Relaxed structures from a DFT study of Ru(dmpd)2 adsorbed on Ru(0001) precovered with 3.8 NH per nm²

They can include metastable forms and reference structures, such as a clean host or a free molecule. Learned potentials proposed many of the starting structures, and made any amorphous part.

A slab (C14H28N6Ru101), relaxed in rev-vdW-DF2 with the first 50 atoms held:
149
Lattice="13.5531 0 0 -6.7765 11.7373 0 0 0 27.5" pbc="T T F"
Ru 0 1.565 6
Ru 2.711 1.565 6
Ru 5.421 1.565 6
Ru 8.132 1.565 6
Ru 10.842 1.565 6
Ru -1.355 3.912 6
Ru 1.355 3.912 6
Ru 4.066 3.912 6
Ru 6.777 3.912 6
Ru 9.487 3.912 6
Ru -2.711 6.26 6
Ru 0 6.26 6
Ru 2.711 6.26 6
Ru 5.421 6.26 6
Ru 8.132 6.26 6
Ru -4.066 8.607 6
Ru -1.355 8.607 6
Ru 1.355 8.607 6
Ru 4.066 8.607 6
Ru 6.776 8.607 6
Ru -5.421 10.955 6
Ru -2.711 10.955 6
Ru 0 10.955 6
Ru 2.711 10.955 6
Ru 5.421 10.955 6
Ru 1.355 0.782 8.138
Ru 4.066 0.782 8.138
Ru 6.777 0.782 8.138
Ru 9.487 0.782 8.138
Ru 12.198 0.782 8.138
Ru 0 3.13 8.138
Ru 2.711 3.13 8.138
Ru 5.421 3.13 8.138
Ru 8.132 3.13 8.138
Ru 10.843 3.13 8.138
Ru -1.355 5.477 8.138
Ru 1.355 5.477 8.138
Ru 4.066 5.477 8.138
Ru 6.777 5.477 8.138
Ru 9.487 5.477 8.138
Ru -2.711 7.825 8.138
Ru 0 7.825 8.138
Ru 2.711 7.825 8.138
Ru 5.421 7.825 8.138
Ru 8.132 7.825 8.138
Ru -4.066 10.172 8.138
Ru -1.355 10.172 8.138
Ru 1.355 10.172 8.138
Ru 4.066 10.172 8.138
Ru 6.777 10.172 8.138
Ru -0.001 1.565 10.242
Ru 8.136 1.562 10.246
Ru -2.705 10.963 10.234
Ru 5.424 1.547 10.27
Ru 10.828 1.546 10.274
Ru 2.703 1.554 10.302
Ru -1.347 3.924 10.274
Ru 1.353 3.902 10.274
Ru 4.066 3.916 10.269
Ru 6.789 3.916 10.292
Ru 9.48 3.913 10.294
Ru 8.134 6.25 10.276
Ru -2.704 6.258 10.254
Ru -0.002 6.26 10.276
Ru 2.722 6.259 10.27
Ru 5.418 6.266 10.265
Ru -4.034 8.61 10.306
Ru -1.36 8.607 10.262
Ru 1.365 8.598 10.273
Ru 4.082 8.606 10.256
Ru 6.762 8.597 10.29
Ru -5.401 10.969 10.288
Ru -0.013 10.954 10.299
Ru 2.73 10.961 10.293
Ru 5.418 10.959 10.273
Ru 5.388 3.086 12.312
Ru 10.858 3.123 12.309
Ru -0.008 3.151 12.343
Ru 1.353 5.513 12.322
Ru 8.14 7.878 12.33
Ru 6.827 10.13 12.327
Ru 1.345 10.167 12.316
Ru 9.55 0.738 12.415
Ru 4.085 0.822 12.391
Ru 6.771 0.773 12.386
Ru 12.166 0.778 12.353
Ru 2.75 3.154 12.376
Ru 8.132 3.201 12.419
Ru -1.293 5.405 12.407
Ru 4.048 5.438 12.382
Ru 6.857 5.43 12.421
Ru 9.419 5.425 12.412
Ru 0.093 7.799 12.41
Ru 2.629 7.792 12.41
Ru -4.14 10.124 12.422
Ru 4.062 10.247 12.41
Ru 1.332 0.761 12.465
Ru -2.709 7.792 12.475
Ru 5.453 7.839 12.477
Ru -1.325 10.188 12.466
N 8.157 1.569 13.608
N -2.721 6.125 13.629
N 5.454 6.168 13.633
N 3.984 8.666 13.617
N -2.772 10.992 13.62
N -1.253 8.58 13.657
C 0.039 1.52 14.039
H 12.533 1.13 14.265
H 0.04 2.61 14.339
H 1.832 3.692 14.276
H 8.17 1.576 14.633
H 3.927 8.66 14.642
H -2.798 10.977 14.646
C 1.039 0.684 14.714
H -2.703 6.096 14.655
H 5.445 6.156 14.659
H -1.239 8.553 14.684
H 6.439 10.715 14.684
C 2.743 3.509 14.89
H 3.463 4.329 14.939
H 5.215 1.854 15.089
H -0.058 4.493 15.275
C -6.284 11.124 15.292
C 3.125 2.216 15.384
H -5.506 10.349 15.362
C 2.186 1.154 15.509
C 4.522 2.048 15.933
H 1.237 6.397 16.014
H 2.593 0.329 16.108
C -0.021 4.009 16.261
H 6.866 11.307 16.31
H 4.874 2.961 16.44
H -0.879 3.359 16.449
H 4.587 1.2 16.632
Ru 1.794 3.017 16.806
C 1.044 6.206 17.081
C 0.617 4.781 17.299
H 0.244 6.896 17.4
H 1.949 6.454 17.656
H 12.668 1.179 18.03
H -1.518 2.834 18.272
C 0.996 4.046 18.464
H 1.634 0.708 18.616
C 1.762 1.794 18.633
C -0.782 2.101 18.623
C 0.624 2.63 18.581
H 2.693 2.153 19.092
H 1.72 4.487 19.161
H -1.046 1.857 19.666

A slab (C14H28N6Ru101), relaxed in rev-vdW-DF2 with the first 50 atoms held:
149
Lattice="13.5531 0 0 -6.7765 11.7373 0 0 0 27.5" pbc="T T F"
Ru 0 1.565 6
Ru 2.711 1.565 6
Ru 5.421 1.565 6
Ru 8.132 1.565 6
Ru 10.842 1.565 6
Ru -1.355 3.912 6
Ru 1.355 3.912 6
Ru 4.066 3.912 6
Ru 6.777 3.912 6
Ru 9.487 3.912 6
Ru -2.711 6.26 6
Ru 0 6.26 6
Ru 2.711 6.26 6
Ru 5.421 6.26 6
Ru 8.132 6.26 6
Ru -4.066 8.607 6
Ru -1.355 8.607 6
Ru 1.355 8.607 6
Ru 4.066 8.607 6
Ru 6.776 8.607 6
Ru -5.421 10.955 6
Ru -2.711 10.955 6
Ru 0 10.955 6
Ru 2.711 10.955 6
Ru 5.421 10.955 6
Ru 1.355 0.782 8.138
Ru 4.066 0.782 8.138
Ru 6.777 0.782 8.138
Ru 9.487 0.782 8.138
Ru 12.198 0.782 8.138
Ru 0 3.13 8.138
Ru 2.711 3.13 8.138
Ru 5.421 3.13 8.138
Ru 8.132 3.13 8.138
Ru 10.843 3.13 8.138
Ru -1.355 5.477 8.138
Ru 1.355 5.477 8.138
Ru 4.066 5.477 8.138
Ru 6.777 5.477 8.138
Ru 9.487 5.477 8.138
Ru -2.711 7.825 8.138
Ru 0 7.825 8.138
Ru 2.711 7.825 8.138
Ru 5.421 7.825 8.138
Ru 8.132 7.825 8.138
Ru -4.066 10.172 8.138
Ru -1.355 10.172 8.138
Ru 1.355 10.172 8.138
Ru 4.066 10.172 8.138
Ru 6.777 10.172 8.138
Ru 2.702 1.561 10.235
Ru 8.131 1.563 10.247
Ru -4.06 8.601 10.235
Ru -0.003 10.962 10.245
Ru 5.434 1.548 10.297
Ru 0.019 1.569 10.287
Ru 10.839 1.561 10.265
Ru -1.346 3.922 10.266
Ru 1.362 3.901 10.279
Ru 4.055 3.912 10.296
Ru 6.792 3.92 10.291
Ru 9.472 3.903 10.267
Ru -0.002 6.245 10.263
Ru -2.701 6.267 10.284
Ru 2.716 6.26 10.296
Ru 5.428 6.274 10.254
Ru 8.133 6.26 10.275
Ru -1.366 8.604 10.273
Ru 1.366 8.603 10.273
Ru 4.075 8.602 10.252
Ru 6.764 8.592 10.305
Ru -5.41 10.963 10.277
Ru -2.71 10.953 10.263
Ru 2.716 10.952 10.299
Ru 5.411 10.955 10.28
Ru 12.206 0.74 12.345
Ru 5.437 3.114 12.319
Ru 10.854 3.16 12.333
Ru 9.461 5.429 12.327
Ru 1.4 5.496 12.34
Ru 0.003 7.78 12.321
Ru 6.784 10.219 12.327
Ru 1.338 0.727 12.413
Ru 4.078 0.758 12.367
Ru 9.545 0.758 12.397
Ru -0.053 3.151 12.433
Ru 2.72 3.194 12.418
Ru 8.138 3.211 12.416
Ru 3.997 5.397 12.422
Ru 6.851 5.444 12.41
Ru -1.358 5.529 12.352
Ru -2.683 7.814 12.398
Ru 2.626 7.821 12.409
Ru 8.119 7.816 12.39
Ru 1.345 10.138 12.383
Ru -4.055 10.154 12.38
Ru -1.35 10.184 12.372
Ru 4.061 10.263 12.419
Ru 6.737 0.774 12.496
Ru 5.459 7.819 12.483
N 2.737 1.563 13.605
N 8.191 1.625 13.623
N 5.432 6.137 13.627
N -4.063 8.589 13.646
N 4.004 8.668 13.611
N -0.011 10.865 13.684
C -1.364 2.633 14.126
H 11.133 3.072 14.263
H 12.182 1.596 14.525
H -1.627 5.235 14.468
H 2.801 1.521 14.627
H 8.202 1.614 14.649
H 3.956 8.663 14.636
C -0.344 3.492 14.717
H 5.414 6.106 14.653
H -4.078 8.606 14.671
H -0.003 10.854 14.711
C -0.673 4.899 14.949
H 0.08 7.853 14.884
H -1.574 7.38 15.313
H 0.688 1.736 15.396
H 1.697 3.225 15.425
C 0.69 2.819 15.592
C -0.527 7.312 15.643
H 9.398 4.081 15.73
C -0.02 5.9 15.73
H 9.854 5.798 15.762
C 9.58 4.939 16.394
H 1.785 4.892 16.496
H -0.4 7.84 16.6
H 0.509 2.905 16.709
C 0.97 5.584 16.714
H 8.626 5.196 16.886
Ru -0.798 4.38 17.127
H 10.37 2.537 17.257
C 10.635 4.663 17.433
H 1.265 6.405 17.373
H 12.052 0.956 17.502
H -2.254 6.707 17.539
C 10.92 3.315 17.798
C -2.137 5.73 18.019
C 12.393 1.4 18.449
H -0.078 1.234 18.547
C -1.495 2.872 18.554
H -2.041 5.809 19.105
C -0.577 3.742 19.219
H 11.905 0.855 19.274
H 0.345 3.267 19.565
H -0.9 4.564 19.853

A slab (C14H28N6Ru101), relaxed in rev-vdW-DF2 with the first 50 atoms held:
149
Lattice="13.5531 0 0 -6.7765 11.7373 0 0 0 27.5" pbc="T T F"
Ru 0 1.565 6
Ru 2.711 1.565 6
Ru 5.421 1.565 6
Ru 8.132 1.565 6
Ru 10.842 1.565 6
Ru -1.355 3.912 6
Ru 1.355 3.912 6
Ru 4.066 3.912 6
Ru 6.777 3.912 6
Ru 9.487 3.912 6
Ru -2.711 6.26 6
Ru 0 6.26 6
Ru 2.711 6.26 6
Ru 5.421 6.26 6
Ru 8.132 6.26 6
Ru -4.066 8.607 6
Ru -1.355 8.607 6
Ru 1.355 8.607 6
Ru 4.066 8.607 6
Ru 6.776 8.607 6
Ru -5.421 10.955 6
Ru -2.711 10.955 6
Ru 0 10.955 6
Ru 2.711 10.955 6
Ru 5.421 10.955 6
Ru 1.355 0.782 8.138
Ru 4.066 0.782 8.138
Ru 6.777 0.782 8.138
Ru 9.487 0.782 8.138
Ru 12.198 0.782 8.138
Ru 0 3.13 8.138
Ru 2.711 3.13 8.138
Ru 5.421 3.13 8.138
Ru 8.132 3.13 8.138
Ru 10.843 3.13 8.138
Ru -1.355 5.477 8.138
Ru 1.355 5.477 8.138
Ru 4.066 5.477 8.138
Ru 6.777 5.477 8.138
Ru 9.487 5.477 8.138
Ru -2.711 7.825 8.138
Ru 0 7.825 8.138
Ru 2.711 7.825 8.138
Ru 5.421 7.825 8.138
Ru 8.132 7.825 8.138
Ru -4.066 10.172 8.138
Ru -1.355 10.172 8.138
Ru 1.355 10.172 8.138
Ru 4.066 10.172 8.138
Ru 6.777 10.172 8.138
Ru 10.861 1.563 10.238
Ru 1.355 3.911 10.241
Ru 1.359 8.592 10.243
Ru -5.41 10.945 10.233
Ru 0.002 1.572 10.278
Ru 2.716 1.566 10.282
Ru 5.424 1.569 10.275
Ru 8.14 1.582 10.304
Ru -1.364 3.893 10.298
Ru 4.07 3.894 10.278
Ru 6.778 3.904 10.253
Ru 9.488 3.904 10.259
Ru -2.715 6.266 10.258
Ru 0.015 6.269 10.274
Ru 2.699 6.282 10.297
Ru 5.432 6.266 10.276
Ru 8.135 6.253 10.285
Ru -4.057 8.617 10.269
Ru -1.347 8.613 10.286
Ru 4.058 8.602 10.256
Ru 6.772 8.606 10.281
Ru 0 10.94 10.281
Ru 2.712 10.948 10.295
Ru -2.723 10.951 10.285
Ru 5.422 10.961 10.285
Ru 1.329 0.743 12.323
Ru 6.815 0.741 12.332
Ru -1.358 5.518 12.32
Ru 4.059 5.491 12.311
Ru -2.69 7.786 12.325
Ru 8.127 7.777 12.329
Ru -1.378 10.184 12.332
Ru 6.797 10.196 12.336
Ru 9.434 0.715 12.421
Ru 4.103 0.819 12.368
Ru 12.236 0.764 12.395
Ru -0.009 3.119 12.391
Ru 2.749 3.129 12.385
Ru 5.345 3.1 12.397
Ru 1.354 5.481 12.385
Ru 9.524 5.536 12.397
Ru 6.745 5.563 12.408
Ru -0.067 7.778 12.415
Ru 5.488 7.782 12.407
Ru 4.098 10.183 12.384
Ru 1.329 10.275 12.421
Ru 8.106 3.14 12.472
Ru 10.874 3.119 12.476
Ru 2.702 7.79 12.487
Ru -4.058 10.129 12.462
N 10.854 1.458 13.649
N 1.372 3.905 13.636
N 6.649 3.961 13.626
N 4.155 8.611 13.64
N 1.255 8.657 13.618
N 9.52 3.997 13.661
C -5.217 10.819 14.171
H 3.177 1.087 14.264
H 1.578 0.171 14.428
H 7.306 10.432 14.411
H 7.987 8.206 14.576
H 1.238 8.689 14.644
H 10.827 1.444 14.675
H 1.371 3.914 14.661
H 6.63 4.005 14.652
H 9.495 4.016 14.688
H 4.164 8.639 14.666
C -4.171 9.9 14.69
C 3.958 0.979 15.054
H -0.071 11.552 15.06
H -3.928 7.785 15.161
C -4.705 8.563 15.184
H 4.487 1.91 15.264
C -2.904 10.255 15.338
C -2.182 11.486 15.394
H -2.363 9.38 15.716
C -0.771 11.5 15.916
H 0.357 0.816 16.217
H 8.471 8.661 16.218
H 1.243 2.418 16.477
H -0.53 10.593 16.49
H 6.183 0.644 16.551
Ru -3.959 11.677 16.624
C 1.135 1.366 16.761
C 1.542 0.958 18.047
H 7.345 10.659 18.103
H -3.124 8.658 18.277
H -1.938 10.847 18.337
C -5.292 11.242 18.267
C -2.874 11.411 18.422
H -4.901 8.584 18.451
C -4.066 10.585 18.538
H 2.532 2.782 18.664
C -3.992 9.105 18.784
H 4.026 0.598 18.987
C 1.961 1.949 19.099
H 1.055 2.372 19.566
H 2.546 1.493 19.907
H -3.874 8.914 19.863

A slab (C14H28N6Ru101), relaxed in rev-vdW-DF2 with the first 50 atoms held:
149
Lattice="13.5531 0 0 -6.7765 11.7373 0 0 0 27.5" pbc="T T F"
Ru 0 1.565 6
Ru 2.711 1.565 6
Ru 5.421 1.565 6
Ru 8.132 1.565 6
Ru 10.842 1.565 6
Ru -1.355 3.912 6
Ru 1.355 3.912 6
Ru 4.066 3.912 6
Ru 6.777 3.912 6
Ru 9.487 3.912 6
Ru -2.711 6.26 6
Ru 0 6.26 6
Ru 2.711 6.26 6
Ru 5.421 6.26 6
Ru 8.132 6.26 6
Ru -4.066 8.607 6
Ru -1.355 8.607 6
Ru 1.355 8.607 6
Ru 4.066 8.607 6
Ru 6.776 8.607 6
Ru -5.421 10.955 6
Ru -2.711 10.955 6
Ru 0 10.955 6
Ru 2.711 10.955 6
Ru 5.421 10.955 6
Ru 1.355 0.782 8.138
Ru 4.066 0.782 8.138
Ru 6.777 0.782 8.138
Ru 9.487 0.782 8.138
Ru 12.198 0.782 8.138
Ru 0 3.13 8.138
Ru 2.711 3.13 8.138
Ru 5.421 3.13 8.138
Ru 8.132 3.13 8.138
Ru 10.843 3.13 8.138
Ru -1.355 5.477 8.138
Ru 1.355 5.477 8.138
Ru 4.066 5.477 8.138
Ru 6.777 5.477 8.138
Ru 9.487 5.477 8.138
Ru -2.711 7.825 8.138
Ru 0 7.825 8.138
Ru 2.711 7.825 8.138
Ru 5.421 7.825 8.138
Ru 8.132 7.825 8.138
Ru -4.066 10.172 8.138
Ru -1.355 10.172 8.138
Ru 1.355 10.172 8.138
Ru 4.066 10.172 8.138
Ru 6.777 10.172 8.138
Ru -1.364 8.604 10.247
Ru -5.421 10.964 10.245
Ru 2.716 10.967 10.245
Ru 10.825 1.547 10.297
Ru 0.017 1.565 10.285
Ru 2.698 1.56 10.271
Ru 5.429 1.559 10.276
Ru 8.144 1.565 10.255
Ru -1.346 3.917 10.273
Ru 1.352 3.912 10.265
Ru 4.057 3.938 10.29
Ru 6.787 3.913 10.285
Ru 9.488 3.919 10.29
Ru -2.715 6.273 10.254
Ru 0 6.26 10.294
Ru 2.72 6.253 10.252
Ru 5.415 6.254 10.256
Ru 8.13 6.254 10.292
Ru -4.037 8.604 10.299
Ru 1.354 8.605 10.266
Ru 4.073 8.602 10.29
Ru 6.765 8.605 10.276
Ru -2.716 10.955 10.272
Ru 0.002 10.963 10.29
Ru 5.429 10.954 10.273
Ru 4.114 0.806 12.328
Ru 2.733 3.117 12.323
Ru 5.373 3.132 12.319
Ru 10.868 3.105 12.321
Ru -0.003 3.168 12.333
Ru 8.148 7.855 12.322
Ru 6.785 10.134 12.33
Ru -4.1 10.175 12.347
Ru 6.686 0.762 12.412
Ru 12.2 0.825 12.364
Ru 8.13 3.217 12.413
Ru -1.288 5.412 12.409
Ru 1.285 5.446 12.415
Ru 6.852 5.44 12.415
Ru 9.421 5.435 12.416
Ru 2.668 7.831 12.381
Ru 0.024 7.867 12.382
Ru 5.454 7.931 12.419
Ru 1.378 10.135 12.376
Ru 4.104 10.123 12.392
Ru -1.34 10.243 12.402
Ru 1.386 0.808 12.46
Ru 9.5 0.79 12.469
Ru 4.072 5.449 12.485
Ru -2.731 7.847 12.486
N 8.051 1.631 13.615
N -2.719 6.165 13.618
N 2.624 6.265 13.645
N 5.52 6.312 13.615
N -1.304 8.69 13.654
N 2.748 10.871 13.652
C -5.402 11.237 14.205
H 5.616 11.7 14.239
H -4.561 10.523 14.429
H 7.195 10.735 14.476
H 3.841 0.454 14.59
H 8.001 1.628 14.64
H -2.702 6.138 14.644
H 5.545 6.358 14.64
C 1.684 0.865 14.688
H 2.603 6.304 14.669
H -1.261 8.686 14.679
H 2.708 10.826 14.677
C 12.099 0.747 14.98
H -1.706 3.695 15.002
H 11.026 0.8 15.166
C 3.111 1.044 15.187
H 3.423 2.098 15.16
C 0.763 1.799 15.345
C -0.662 1.87 15.359
H 1.27 2.684 15.747
C -1.349 3.108 15.87
H 3.197 0.675 16.225
H 7.001 9.342 16.224
H -0.67 3.752 16.447
H 5.163 9.463 16.38
H 11.333 2.85 16.491
Ru -0.064 0.201 16.604
C 6.142 9.81 16.724
C 6.279 10.36 18.016
H -5.023 10.344 18.153
H 2.253 2.252 18.334
H -0.227 2.395 18.297
C -5.943 10.926 18.285
C -0.344 1.309 18.386
C 0.903 0.58 18.548
H 3.069 0.671 18.507
H 4.183 10.484 18.538
C 2.206 1.272 18.829
H 12.299 1.033 18.921
C 5.159 10.324 19.02
H 5.139 9.328 19.493
H 5.285 11.054 19.828
H 2.307 1.448 19.913

A slab (C14H28N6Ru101), relaxed in rev-vdW-DF2 with the first 50 atoms held:
149
Lattice="13.5531 0 0 -6.7765 11.7373 0 0 0 27.5" pbc="T T F"
Ru 0 1.565 6
Ru 2.711 1.565 6
Ru 5.421 1.565 6
Ru 8.132 1.565 6
Ru 10.842 1.565 6
Ru -1.355 3.912 6
Ru 1.355 3.912 6
Ru 4.066 3.912 6
Ru 6.777 3.912 6
Ru 9.487 3.912 6
Ru -2.711 6.26 6
Ru 0 6.26 6
Ru 2.711 6.26 6
Ru 5.421 6.26 6
Ru 8.132 6.26 6
Ru -4.066 8.607 6
Ru -1.355 8.607 6
Ru 1.355 8.607 6
Ru 4.066 8.607 6
Ru 6.776 8.607 6
Ru -5.421 10.955 6
Ru -2.711 10.955 6
Ru 0 10.955 6
Ru 2.711 10.955 6
Ru 5.421 10.955 6
Ru 1.355 0.782 8.138
Ru 4.066 0.782 8.138
Ru 6.777 0.782 8.138
Ru 9.487 0.782 8.138
Ru 12.198 0.782 8.138
Ru 0 3.13 8.138
Ru 2.711 3.13 8.138
Ru 5.421 3.13 8.138
Ru 8.132 3.13 8.138
Ru 10.843 3.13 8.138
Ru -1.355 5.477 8.138
Ru 1.355 5.477 8.138
Ru 4.066 5.477 8.138
Ru 6.777 5.477 8.138
Ru 9.487 5.477 8.138
Ru -2.711 7.825 8.138
Ru 0 7.825 8.138
Ru 2.711 7.825 8.138
Ru 5.421 7.825 8.138
Ru 8.132 7.825 8.138
Ru -4.066 10.172 8.138
Ru -1.355 10.172 8.138
Ru 1.355 10.172 8.138
Ru 4.066 10.172 8.138
Ru 6.777 10.172 8.138
Ru 2.711 1.562 10.245
Ru 8.13 6.244 10.25
Ru 0.001 6.261 10.246
Ru -0.001 10.959 10.23
Ru 5.423 10.956 10.231
Ru 0.002 1.541 10.291
Ru 5.423 1.547 10.282
Ru 8.12 1.553 10.281
Ru 10.861 1.562 10.278
Ru -1.361 3.928 10.268
Ru 1.369 3.922 10.292
Ru 4.06 3.916 10.283
Ru 6.787 3.934 10.289
Ru 9.493 3.917 10.274
Ru -2.709 6.246 10.292
Ru 2.711 6.242 10.295
Ru 5.433 6.25 10.26
Ru -4.075 8.601 10.263
Ru -1.334 8.618 10.291
Ru 1.342 8.62 10.288
Ru 4.077 8.625 10.281
Ru 6.781 8.611 10.301
Ru 2.714 10.948 10.305
Ru -5.435 10.952 10.281
Ru -2.693 10.958 10.288
Ru 9.503 0.817 12.317
Ru -0.047 3.094 12.323
Ru 5.474 3.106 12.323
Ru 10.872 3.129 12.337
Ru -2.699 7.885 12.324
Ru 2.715 7.889 12.33
Ru -4.062 10.112 12.334
Ru 1.355 0.776 12.392
Ru 4.072 0.784 12.389
Ru 6.757 0.852 12.399
Ru 12.208 0.869 12.423
Ru 8.125 3.081 12.366
Ru 2.712 3.209 12.416
Ru -1.425 5.434 12.414
Ru 1.425 5.433 12.426
Ru 3.994 5.437 12.422
Ru 9.559 5.447 12.402
Ru 0.002 7.823 12.393
Ru 5.393 7.833 12.381
Ru 8.161 7.923 12.42
Ru -1.425 10.136 12.419
Ru 1.43 10.121 12.424
Ru 3.994 10.121 12.426
Ru 6.841 10.142 12.419
Ru 6.77 5.454 12.469
N 2.711 1.603 13.623
N -0.003 6.218 13.603
N 5.332 6.27 13.648
N 8.223 6.297 13.606
N 0.007 10.957 13.577
N 5.41 10.965 13.582
H 8.786 2.823 14.466
H 2.705 1.608 14.649
H -0.008 6.211 14.629
H 8.24 6.308 14.635
H -0.012 10.944 14.604
H 5.411 10.969 14.609
H 5.318 6.318 14.673
H 7.29 1.824 14.906
H 10.174 3.923 14.894
C 7.933 2.673 15.155
H 5.311 4.015 15.356
H 10.246 0.66 15.501
C 7.337 3.684 15.96
C 10.355 4.047 15.967
C 5.853 3.587 16.22
H -2.131 4.064 16.218
H 5.539 2.536 16.302
C 10.446 1.199 16.435
H 11.419 1.692 16.477
C 8.074 4.691 16.674
C 9.499 4.825 16.782
H 1.812 10.942 16.753
Ru 8.963 2.689 17.093
H 5.543 4.12 17.13
H 7.482 5.29 17.375
H -3.297 6.751 17.355
C 9.776 0.79 17.617
C 2.307 11.193 17.704
C 10.052 5.77 17.817
H 3.064 10.412 17.89
H -2.548 5.391 18.211
H 7.25 0.934 18.441
H 1.579 11.126 18.522
C 7.54 1.966 18.63
C 9.967 1.737 18.737
H 9.359 5.925 18.656
H 6.691 2.617 18.864
H 10.956 2.046 19.093
C 8.781 2.317 19.268
H 8.071 4.127 20.206
C 8.853 3.366 20.344
H 9.832 3.865 20.368
H 8.684 2.903 21.33
